Relaxed surfaces of Ag10Te (I4/mmm)

Miller indices refer to the conventional cell with roughly a = 4.1 Å, c = 48.2 Å. A slab's termination, or an adsorbate's site, needn't be the most stable one. Unless it was free, the lattice is the bulk crystal's, which may come from another functional.

A (101) slab (60 Ag and 6 Te atoms), relaxed in r2SCAN+rVV10 with the first 22 atoms held:
66
Lattice="4.1362 0 0 -2.0681 24.2037 0 0 0 26.4134" pbc="T T F"
Ag 2.068 15.741 11.321
Ag 0 17.729 11.492
Ag 2.068 19.716 11.662
Ag 0 21.692 11.831
Ag 2.068 23.674 12.001
Ag 2.068 1.452 12.171
Ag 0 3.427 12.341
Ag 2.068 5.414 12.511
Ag 0 7.403 12.682
Ag 0 11.483 13.032
Te 2.068 13.482 13.203
Ag 0 15.564 13.382
Ag 2.068 17.548 13.552
Ag 0 19.54 13.723
Ag 2.068 21.515 13.892
Ag 0 23.497 14.062
Ag 0 1.275 14.232
Ag 2.068 3.25 14.401
Ag 0 5.242 14.572
Ag 2.068 7.226 14.742
Te 0 9.308 14.921
Ag 2.068 11.307 15.092
Ag 2.068 16.304 7.283
Ag 0 18.186 7.439
Ag 2.068 20.101 7.587
Ag 0 22.054 7.758
Ag 2.068 24.03 7.928
Ag 2.068 1.806 8.095
Ag 0 3.774 8.279
Ag 2.068 5.698 8.48
Ag 0 7.576 8.64
Te 2.068 13.833 8.804
Ag 0 15.923 9.229
Ag 2.068 17.948 9.481
Ag 0 19.922 9.636
Ag 2.068 21.879 9.775
Ag 0 23.851 9.957
Ag 0 1.625 10.113
Ag 2.068 3.571 10.309
Ag 0 5.564 10.508
Te 0 9.7 10.571
Ag 2.068 7.614 10.687
Ag 2.068 11.615 10.762
Ag 0 13.649 10.918
Ag 2.068 15.282 15.444
Ag 0 17.326 15.583
Ag 2.068 19.351 15.757
Ag 0 21.324 15.945
Ag 2.068 23.31 16.105
Ag 2.068 1.089 16.284
Ag 0 3.059 16.431
Ag 2.068 5.048 16.609
Ag 0 7.022 16.869
Ag 2.068 9.155 17.219
Ag 0 15.092 17.334
Te 2.068 13.006 17.489
Ag 2.068 17.164 17.547
Ag 0 11.115 17.795
Ag 0 19.14 17.759
Ag 2.068 21.139 17.946
Ag 0 23.134 18.118
Ag 0 0.918 18.29
Ag 2.068 2.895 18.462
Ag 0 4.802 18.631
Ag 2.068 6.755 18.863
Te 0 8.736 19.319

A (116) slab (80 Ag and 8 Te atoms), relaxed in r2SCAN+rVV10 with the first 28 atoms held:
88
Lattice="5.8495 0 0 0 25.6619 0 0 0 25.4263" pbc="T T F"
Ag 1.462 6.982 11.313
Ag 4.387 6.982 11.313
Ag 1.462 24.162 11.339
Ag 4.387 24.162 11.339
Ag 1.462 15.68 11.365
Ag 4.387 15.68 11.365
Ag 0 4.607 12.005
Ag 2.925 4.611 12.006
Te 2.925 13.216 12.025
Ag 0 21.792 12.033
Ag 2.925 21.792 12.033
Ag 1.462 2.232 12.697
Ag 4.387 2.232 12.697
Ag 1.462 10.831 12.713
Ag 4.387 10.831 12.713
Ag 1.462 19.429 12.729
Ag 4.387 19.429 12.729
Te 2.925 8.446 13.401
Ag 0 17.055 13.422
Ag 2.925 17.051 13.42
Ag 0 25.531 13.393
Ag 2.925 25.531 13.393
Ag 1.462 5.982 14.061
Ag 4.387 5.982 14.061
Ag 1.462 14.68 14.114
Ag 4.387 14.68 14.114
Ag 1.462 23.162 14.087
Ag 4.387 23.162 14.087
Ag 1.463 4.193 7.355
Ag 4.389 4.193 7.356
Te 2.933 10.19 7.642
Ag 0.001 1.828 7.945
Ag 2.926 1.833 7.935
Ag 2.926 19.041 8.088
Ag 0.001 19.057 8.073
Ag 1.461 7.906 8.475
Ag 4.393 7.904 8.48
Ag 1.504 16.713 8.637
Ag 4.349 16.713 8.637
Ag 1.467 25.144 8.614
Ag 4.384 25.144 8.614
Te 0.003 14.397 9.091
Ag 2.925 5.621 9.271
Ag 0.002 5.65 9.264
Ag 0.001 22.805 9.262
Ag 2.925 22.793 9.262
Ag 1.481 11.96 9.443
Ag 4.329 11.977 9.514
Ag 1.462 3.223 9.994
Ag 4.388 3.223 9.994
Ag 1.457 20.491 9.973
Ag 4.394 20.491 9.973
Ag 2.923 9.487 10.5
Te 0 9.722 10.568
Ag 0 0.865 10.663
Ag 2.925 0.853 10.664
Ag 0 18.076 10.731
Ag 2.926 18.062 10.722
Ag 0 3.586 14.696
Ag 2.924 3.6 14.704
Ag 0 20.797 14.764
Ag 2.924 20.809 14.762
Te 0 11.94 14.858
Ag 2.926 12.175 14.926
Ag 1.461 18.439 15.432
Ag 4.387 18.439 15.432
Ag 1.455 1.17 15.454
Ag 4.393 1.171 15.454
Ag 1.52 9.685 15.913
Ag 4.369 9.702 15.984
Ag 2.924 16.041 16.155
Ag 5.848 16.011 16.162
Ag 2.924 24.53 16.164
Ag 5.849 24.519 16.165
Te 5.847 7.265 16.335
Ag 1.5 4.949 16.789
Ag 4.346 4.949 16.789
Ag 1.465 22.179 16.812
Ag 4.383 22.179 16.812
Ag 1.456 13.758 16.946
Ag 4.389 13.755 16.951
Ag 2.923 2.621 17.338
Ag 5.848 2.604 17.354
Ag 2.924 19.829 17.491
Ag 5.849 19.834 17.481
Te 2.917 11.472 17.785
Ag 1.461 17.468 18.07
Ag 4.386 17.469 18.071

A (105) slab (60 Ag and 6 Te atoms), relaxed in r2SCAN+rVV10 with the first 26 atoms held:
66
Lattice="4.1362 0 0 -2.0681 26.2387 0 0 0 25.5931" pbc="T T F"
Ag 0 14.438 10.673
Ag 2.068 25.206 10.79
Ag 2.068 9.956 11.001
Ag 0 20.732 11.122
Ag 0 5.376 11.288
Ag 2.068 16.26 11.455
Ag 2.068 0.797 11.575
Ag 0 11.79 11.788
Ag 2.068 22.554 11.903
Te 2.068 7.22 12.079
Ag 0 18.088 12.239
Te 0 2.718 12.398
Ag 2.068 13.623 12.574
Ag 0 24.387 12.689
Ag 0 9.141 12.902
Ag 2.068 19.917 13.022
Ag 2.068 4.561 13.189
Ag 0 15.445 13.355
Ag 2.068 26.221 13.476
Ag 2.068 10.971 13.687
Ag 0 21.739 13.804
Ag 2.068 17.273 14.139
Ag 0 12.808 14.475
Ag 2.068 23.576 14.592
Ag 2.068 8.326 14.803
Ag 0 19.102 14.923
Ag 2.068 11.722 7.347
Ag -0.001 22.361 7.474
Ag 2.068 17.875 7.794
Te 2.066 8.891 8.031
Ag 0 13.452 8.054
Ag 2.068 24.153 8.178
Te -0.001 4.344 8.402
Ag 0 19.668 8.445
Ag 2.068 15.215 8.744
Ag -0.001 25.923 8.928
Ag 2.066 6.15 9.146
Ag 0 10.757 9.081
Ag 2.068 21.47 9.165
Ag -0.001 1.483 9.4
Ag 0 17.011 9.503
Ag -0.001 8.06 9.947
Ag 2.068 12.618 9.944
Ag 2.067 3.305 10.078
Ag 0 23.321 10.052
Ag 2.069 18.896 10.371
Ag 2.069 1.883 14.553
Ag 0.001 3.856 15.195
Ag 2.068 14.645 15.22
Ag 0 25.408 15.387
Ag 0 10.179 15.536
Ag 2.068 20.916 15.665
Te 2.069 5.528 16.14
Ag 0 16.525 16.088
Te 0.002 1.018 16.437
Ag 2.069 12.08 16.416
Ag 0 7.514 16.509
Ag 0 22.766 16.505
Ag 2.068 18.329 16.855
Ag 0 13.874 17.148
Ag 2.067 24.542 17.233
Ag 2.069 9.39 17.373
Ag 0 20.109 17.559
Ag 2.068 15.666 17.798
Ag 0.001 11.174 18.089
Ag 2.068 21.92 18.229

A (1 1 12) slab (100 Ag and 10 Te atoms), relaxed in r2SCAN+rVV10 with the first 22 atoms held:
110
Lattice="5.8495 0 0 2.9248 29.8244 0 0 0 23.9494" pbc="T T F"
Ag 2.925 1.382 11.938
Ag 5.85 1.386 11.941
Ag 1.462 3.856 11.93
Ag 4.387 3.856 11.93
Ag 4.387 28.734 11.947
Ag 7.312 28.734 11.947
Te 2.925 6.406 11.977
Ag 1.462 8.889 11.975
Ag 4.387 8.889 11.975
Te 2.925 11.372 11.973
Ag 1.462 13.921 12.02
Ag 4.387 13.921 12.02
Ag 2.925 16.396 12.012
Ag 5.85 16.392 12.009
Ag 4.387 18.869 12.003
Ag 7.312 18.869 12.003
Ag 2.925 21.332 11.987
Ag 5.85 21.332 11.987
Ag 4.387 23.801 11.975
Ag 7.312 23.801 11.975
Ag 2.925 26.27 11.963
Ag 5.85 26.27 11.963
Te 2.925 10.179 6.917
Te 2.925 15.133 6.959
Ag 1.459 2.334 7.263
Ag 4.39 2.334 7.263
Ag 2.925 4.828 7.294
Ag 5.85 4.84 7.308
Ag 4.432 17.445 7.312
Ag 7.267 17.445 7.312
Ag 2.925 19.864 7.331
Ag 5.85 19.851 7.344
Ag 4.389 22.298 7.311
Ag 7.31 22.298 7.311
Ag 2.925 24.754 7.296
Ag 5.85 24.75 7.296
Ag 4.391 27.209 7.277
Ag 7.308 27.209 7.277
Ag 2.925 29.68 7.264
Ag 5.85 29.686 7.272
Ag 1.552 7.331 7.361
Ag 4.297 7.331 7.361
Ag 1.517 12.578 7.379
Ag 4.332 12.578 7.379
Ag 1.526 10.545 9.43
Ag 4.323 10.545 9.43
Ag 1.461 0.616 9.605
Ag 4.388 0.616 9.605
Ag 2.925 3.094 9.601
Ag 5.85 3.106 9.6
Ag 1.449 5.596 9.641
Ag 4.401 5.596 9.641
Te 5.85 8.187 9.606
Te 5.85 13.097 9.648
Ag 4.352 15.564 9.58
Ag 7.347 15.564 9.58
Ag 2.925 23.037 9.645
Ag 5.85 23.024 9.646
Ag 4.39 25.503 9.633
Ag 7.309 25.503 9.633
Ag 2.925 27.971 9.612
Ag 5.85 27.978 9.617
Ag 2.925 18.058 9.689
Ag 5.85 18.06 9.684
Ag 4.38 20.554 9.667
Ag 7.319 20.554 9.667
Te 5.85 4.681 14.302
Te 5.85 9.591 14.344
Ag 1.449 12.182 14.309
Ag 4.401 12.182 14.309
Ag 2.925 14.684 14.348
Ag 5.85 14.672 14.349
Ag 4.388 17.162 14.344
Ag 7.311 17.162 14.344
Ag 2.925 19.624 14.332
Ag 5.85 19.632 14.338
Ag 4.384 22.099 14.317
Ag 7.315 22.099 14.317
Ag 2.925 24.579 14.303
Ag 5.85 24.565 14.304
Ag 4.394 27.048 14.282
Ag 7.305 27.048 14.282
Ag 2.925 29.542 14.265
Ag 5.85 29.544 14.26
Ag 1.498 2.214 14.37
Ag 4.352 2.214 14.37
Ag 1.526 7.233 14.519
Ag 4.323 7.233 14.519
Ag 1.418 0.333 16.637
Ag 4.432 0.333 16.637
Ag 1.517 5.2 16.57
Ag 4.332 5.2 16.57
Ag 1.552 10.447 16.589
Ag 4.297 10.447 16.589
Ag 5.85 12.938 16.641
Ag 4.385 25.304 16.638
Ag 7.314 25.304 16.638
Ag 5.85 27.738 16.618
Ag 2.925 27.752 16.605
Ag 2.925 12.95 16.655
Ag 4.39 15.444 16.686
Ag 7.309 15.444 16.686
Ag 2.925 17.916 16.677
Ag 5.85 17.923 16.685
Ag 4.383 20.393 16.672
Ag 7.316 20.393 16.672
Ag 5.85 22.849 16.653
Ag 2.925 22.852 16.653
Te 2.925 2.645 16.991
Te 2.925 7.599 17.033

A (110) slab (80 Ag and 8 Te atoms), relaxed in r2SCAN+rVV10 with the first 44 atoms held:
88
Lattice="5.8495 0 0 -2.9248 24.1152 0 0 0 27.5614" pbc="T T F"
Ag 1.462 0 11.587
Ag 4.387 0 11.587
Ag 1.462 3.972 11.587
Ag 4.387 3.972 11.587
Ag 1.462 7.962 11.587
Ag 4.387 7.962 11.587
Ag -1.462 12.058 11.587
Ag 1.462 12.058 11.587
Ag -1.462 16.153 11.587
Ag 1.462 16.153 11.587
Ag -1.462 20.143 11.587
Ag 1.462 20.143 11.587
Ag 0 1.989 13.05
Ag 2.925 1.989 13.05
Ag 0 5.971 13.05
Ag 2.925 5.966 13.05
Te 0 10.051 13.05
Te 2.925 14.064 13.05
Ag 0 18.149 13.05
Ag 2.925 18.144 13.05
Ag 0 22.126 13.05
Ag 2.925 22.126 13.05
Ag 1.462 0 14.512
Ag 4.387 0 14.512
Ag 1.462 3.972 14.512
Ag 4.387 3.972 14.512
Ag 1.462 7.962 14.512
Ag 4.387 7.962 14.512
Ag -1.462 12.058 14.512
Ag 1.462 12.058 14.512
Ag -1.462 16.153 14.512
Ag 1.462 16.153 14.512
Ag -1.462 20.143 14.512
Ag 1.462 20.143 14.512
Ag 0 1.989 15.974
Ag 2.925 1.989 15.974
Ag 0 5.966 15.974
Ag 2.925 5.971 15.974
Te 2.925 10.051 15.974
Te 0 14.064 15.974
Ag 0 18.144 15.974
Ag 2.925 18.149 15.974
Ag 0 22.126 15.974
Ag 2.925 22.126 15.974
Ag 2.924 5.946 7.406
Ag 0 5.961 7.42
Ag 0 22.136 7.374
Ag 2.925 22.135 7.382
Ag 1.462 0.062 8.673
Ag 4.387 0.062 8.673
Ag 1.461 3.894 8.671
Ag 4.388 3.894 8.671
Ag 1.422 7.986 8.706
Ag 4.427 7.986 8.706
Ag -1.458 20.089 8.662
Ag 1.458 20.089 8.662
Ag -1.521 16.191 8.8
Ag 1.523 16.192 8.799
Te 2.924 9.983 9.931
Te 0.002 14.101 9.917
Ag 0 1.981 10.117
Ag 2.925 1.984 10.123
Ag 0.001 18.175 10.133
Ag 2.925 18.191 10.111
Ag 0 5.949 10.174
Ag 2.925 5.936 10.182
Ag 0 22.127 10.156
Ag 2.925 22.125 10.154
Ag 1.463 4.038 17.426
Ag 4.386 4.037 17.426
Ag 1.449 7.946 17.376
Ag 4.403 7.953 17.376
Ag -1.462 20.227 17.443
Ag 1.462 20.226 17.442
Ag -1.466 24.048 17.431
Ag 1.466 24.048 17.431
Ag -1.513 16.122 17.451
Ag 1.513 16.122 17.452
Ag -1.475 13.292 18.084
Ag 1.48 13.289 18.079
Ag 0 1.987 18.73
Ag 2.925 1.983 18.738
Ag 0 18.173 18.732
Ag 2.925 18.18 18.727
Ag 1.485 10.427 18.806
Ag 4.382 10.434 18.816
Te 0.003 8.266 19.68
Te 2.925 12.409 20.13

A (103) slab (60 Ag and 6 Te atoms), relaxed in r2SCAN+rVV10 with the first 30 atoms held:
66
Lattice="4.1362 0 0 -2.0681 24.9005 0 0 0 28.3822" pbc="T T F"
Te 0 6.643 11.688
Ag 2.068 14.996 11.702
Ag 0 23.22 11.682
Ag 0 0.239 12.176
Ag 2.068 8.585 12.188
Ag 0 16.932 12.2
Ag 2.068 2.171 12.673
Ag 2.068 18.852 12.694
Ag 0 4.104 13.171
Ag 2.068 12.552 13.209
Ag 0 20.778 13.19
Ag 0 14.485 13.706
Ag 2.068 22.705 13.685
Ag 0 8.07 14.191
Ag 2.068 16.416 14.203
Ag 0 24.625 14.179
Ag 0 1.66 14.677
Te 2.068 10.013 14.691
Ag 0 18.336 14.697
Ag 2.068 3.588 15.174
Ag 0 12.037 15.212
Ag 2.068 20.263 15.193
Te 0 5.612 15.694
Ag 2.068 13.965 15.708
Ag 0 22.189 15.688
Ag 2.068 7.555 16.194
Ag 0 15.901 16.206
Ag 2.068 24.109 16.182
Ag 2.068 1.14 16.679
Ag 2.068 17.821 16.7
Ag 0 14.366 7.308
Ag 2.068 16.151 7.808
Ag 0 18.009 8.262
Ag 2.068 19.893 8.743
Ag 2.068 13.639 9.087
Ag 0 21.813 9.232
Ag 2.068 23.732 9.726
Ag 0 15.534 9.772
Ag 2.068 0.755 10.216
Ag 2.068 17.482 10.247
Te 2.068 11.132 10.311
Ag 0 9.274 10.506
Ag 0 2.654 10.739
Ag 0 19.391 10.71
Ag 0 13.03 11.219
Ag 2.068 21.3 11.203
Ag 2.068 4.611 11.285
Ag 0 3.09 17.245
Ag 0 19.749 17.174
Ag 2.068 11.516 17.333
Ag 0 13.476 17.658
Ag 2.068 21.669 17.684
Ag 2.068 5.22 17.975
Ag 0 23.577 18.144
Ag 2.068 15.388 18.166
Ag 0 7.252 18.435
Ag 0 0.608 18.62
Te 2.068 9.033 18.727
Ag 0 17.313 18.657
Ag 2.068 19.241 19.148
Ag 2.068 2.611 19.199
Ag 0 21.165 19.639
Te 0 4.609 19.951
Ag 2.068 23.077 20.129
Ag 2.068 0.065 20.581
Ag 0 1.908 21.035

A (114) slab (80 Ag and 8 Te atoms), relaxed in r2SCAN+rVV10 with the first 30 atoms held:
88
Lattice="5.8495 0 0 2.9248 24.8145 0 0 0 24.8579" pbc="T T F"
Ag 2.925 5.113 10.994
Ag 5.85 5.109 10.993
Ag 1.462 11.373 11.008
Ag 4.387 11.373 11.008
Ag 2.925 17.633 11.021
Ag 5.85 17.637 11.023
Ag 4.387 23.78 11.008
Ag 7.312 23.78 11.008
Ag 1.462 2.826 11.944
Ag 4.387 2.826 11.944
Te 2.925 9.079 11.956
Ag 4.387 15.353 11.973
Ag 7.312 15.353 11.973
Ag 2.925 21.502 11.96
Ag 5.85 21.502 11.96
Ag 2.925 0.554 12.898
Ag 5.85 0.554 12.898
Ag 1.462 6.703 12.885
Ag 4.387 6.703 12.885
Te 5.85 12.978 12.902
Ag 4.387 19.231 12.914
Ag 7.312 19.231 12.914
Ag 2.925 4.419 13.835
Ag 5.85 4.424 13.836
Ag 1.462 10.684 13.85
Ag 4.387 10.684 13.85
Ag 2.925 16.948 13.865
Ag 5.85 16.944 13.864
Ag 4.387 23.091 13.85
Ag 7.312 23.091 13.85
Te 5.85 15.702 6.683
Ag 2.925 1.94 7.348
Ag 5.85 1.946 7.377
Ag 4.387 20.626 7.353
Ag 7.312 20.626 7.353
Ag 1.502 8.591 7.773
Ag 4.347 8.591 7.773
Ag 4.476 13.51 7.842
Ag 7.223 13.51 7.842
Ag 5.85 18.313 8.123
Ag 2.925 6.133 8.221
Ag 5.85 6.061 8.244
Ag 2.925 18.367 8.214
Ag 4.385 24.467 8.172
Ag 7.314 24.467 8.172
Te 5.85 10.942 8.427
Ag 1.477 3.695 9.01
Ag 4.373 3.695 9.01
Ag 4.385 16.087 9.118
Ag 7.314 16.087 9.118
Ag 2.925 22.241 9.11
Ag 5.85 22.24 9.106
Ag 2.925 1.301 10.068
Ag 5.85 1.293 10.073
Te 2.925 13.672 10.121
Ag 4.401 19.919 10.094
Ag 7.298 19.919 10.094
Ag 1.4 7.466 10.22
Ag 4.449 7.466 10.22
Ag 4.325 14.59 14.638
Ag 7.374 14.59 14.638
Te 5.85 8.385 14.737
Ag 1.476 2.138 14.764
Ag 4.374 2.138 14.764
Ag 2.925 20.764 14.785
Ag 5.85 20.756 14.79
Ag 1.46 5.969 15.74
Ag 4.389 5.969 15.74
Ag 2.925 24.63 15.748
Ag 4.402 18.362 15.848
Ag 7.297 18.362 15.848
Ag 5.85 24.631 15.752
Te 2.925 11.114 16.431
Ag 5.85 3.69 16.644
Ag 5.85 15.924 16.637
Ag 2.925 15.996 16.614
Ag 2.925 3.744 16.735
Ag 4.385 22.404 16.686
Ag 7.314 22.404 16.686
Ag 1.551 8.547 17.016
Ag 4.298 8.547 17.016
Ag 4.427 13.466 17.085
Ag 7.272 13.466 17.085
Ag 1.463 1.431 17.505
Ag 4.387 1.431 17.505
Ag 2.925 20.111 17.481
Ag 5.85 20.116 17.51
Te 2.925 6.354 18.175

A (112) slab (80 Ag and 8 Te atoms), relaxed in r2SCAN+rVV10 with the first 34 atoms held:
88
Lattice="5.8495 0 0 0 24.2919 0 0 0 25.7724" pbc="T T F"
Ag 0 18.017 10.837
Ag 2.925 18.012 10.836
Ag 1.462 7.728 11.062
Ag 4.387 7.728 11.062
Ag 0 21.965 11.316
Ag 2.925 21.965 11.316
Ag 1.462 11.794 11.555
Ag 4.387 11.794 11.555
Ag 0 1.623 11.795
Ag 2.925 1.623 11.795
Ag 1.462 15.86 12.048
Ag 4.387 15.86 12.048
Ag 0 5.571 12.274
Ag 2.925 5.575 12.274
Ag 1.462 19.821 12.529
Ag 4.387 19.821 12.529
Te 2.925 9.626 12.765
Ag 1.462 23.764 13.007
Ag 4.387 23.764 13.007
Te 0 13.609 13.249
Ag 1.462 3.415 13.485
Ag 4.387 3.415 13.485
Ag 0 17.66 13.74
Ag 2.925 17.665 13.74
Ag 1.462 7.376 13.966
Ag 4.387 7.376 13.966
Ag 0 21.613 14.219
Ag 2.925 21.613 14.219
Ag 1.462 11.442 14.459
Ag 4.387 11.442 14.459
Ag 0 1.27 14.698
Ag 2.925 1.27 14.698
Ag 1.462 15.507 14.952
Ag 4.387 15.507 14.952
Te 0 15.581 6.758
Ag 1.461 0.166 7.357
Ag 4.388 0.166 7.357
Ag 1.459 4.201 7.826
Ag 4.39 4.201 7.826
Ag 0 18.348 7.999
Ag 2.925 18.409 8.031
Ag 1.374 13.515 8.145
Ag 4.476 13.515 8.145
Ag 0 22.274 8.41
Ag 2.925 22.285 8.419
Ag 1.491 8.638 8.538
Ag 4.359 8.638 8.538
Ag 0 2.029 8.892
Ag 2.925 2.026 8.88
Te 0 11.032 9.02
Ag 1.468 16.216 9.13
Ag 4.382 16.216 9.13
Ag 2.925 6.211 9.161
Ag 0 6.141 9.274
Ag 1.452 20.18 9.601
Ag 4.397 20.18 9.601
Ag 1.459 24.124 10.132
Ag 4.39 24.124 10.132
Te 2.925 13.958 10.395
Ag 1.47 3.838 10.594
Ag 4.379 3.838 10.594
Ag 2.925 5.207 15.145
Ag 0 5.212 15.163
Ag 1.457 19.396 15.413
Ag 4.393 19.396 15.413
Te 0 9.281 15.62
Ag 1.461 23.378 15.944
Ag 4.388 23.378 15.944
Ag 1.478 3.067 16.426
Ag 4.371 3.067 16.426
Ag 2.925 17.093 16.738
Ag 1.461 7.029 16.861
Ag 4.388 7.029 16.861
Ag 0 17.013 16.86
Te 2.925 12.202 16.993
Ag 2.925 21.246 17.098
Ag 0 21.252 17.117
Ag 0 0.921 17.513
Ag 2.925 0.912 17.509
Ag 1.433 14.593 17.476
Ag 4.416 14.593 17.476
Ag 1.551 9.726 17.87
Ag 4.298 9.726 17.87
Ag 0 4.847 17.977
Ag 2.925 4.914 18.002
Ag 1.463 19.054 18.155
Ag 4.386 19.054 18.155
Te 2.925 7.656 19.247
